Relaxed crystal structures

BaNdGaO4 (P212121), relaxed in HSEsol:
{"group": "P2_12_12_1", "cell": {"a": 5.795, "b": 7.025, "c": 9.854}, "sites": [["Ba", "4a", 0.0054, 0.0793, 0.4214], ["Nd", "4a", 0.014, 0.2476, 0.7991], ["Ga", "4a", 0.0128, 0.5361, 0.4177], ["O", "4a", 0.0013, 0.9005, 0.9229], ["O", "4a", 0.1681, 0.7513, 0.4724], ["O", "4a", 0.2436, 0.449, 0.3031], ["O", "4a", 0.2441, 0.9863, 0.1842]]}

Ho3GaO6 (Cmc21), relaxed in HSE06:
{"group": "Cmc2_1", "cell": {"a": 8.782, "b": 11.014, "c": 5.372}, "sites": [["Ho", "4a", 0, 0.1019, 0], ["Ho", "8b", 0.1933, 0.3947, 0.0475], ["Ga", "4a", 0, 0.3066, 0.5788], ["O", "4a", 0, 0.2847, 0.2407], ["O", "4a", 0, 0.4608, 0.7222], ["O", "8b", 0.1581, 0.2357, 0.7579], ["O", "8b", 0.1604, 0.0165, 0.2745]]}

Sr2ScGaO5 (Ima2), relaxed in HSE06:
{"group": "Ima2", "cell": {"a": 15.113, "b": 5.919, "c": 5.695}, "sites": [["Sr", "8c", 0.1113, 0.0222, 0], ["Sc", "4a", 0, 0, 0.4937], ["Ga", "4b", 0.25, 0.5734, 0.0259], ["O", "4b", 0.25, 0.6566, 0.3486], ["O", "8c", 0.0116, 0.7467, 0.2456], ["O", "8c", 0.1442, 0.0652, 0.4726]]}

La3Ga5ZrO14 (P321), relaxed in HSE06:
{"group": "P321", "cell": {"a": 8.301, "c": 5.163}, "sites": [["La", "3e", 0.4258, 0, 0], ["Ga", "2d", "1/3", "2/3", 0.4682], ["Ga", "3f", 0.7527, 0, 0.5], ["Zr", "1a", 0, 0, 0], ["O", "2d", "1/3", "2/3", 0.8173], ["O", "6g", 0.0828, 0.2288, 0.7559], ["O", "6g", 0.1453, 0.6853, 0.3034]]}
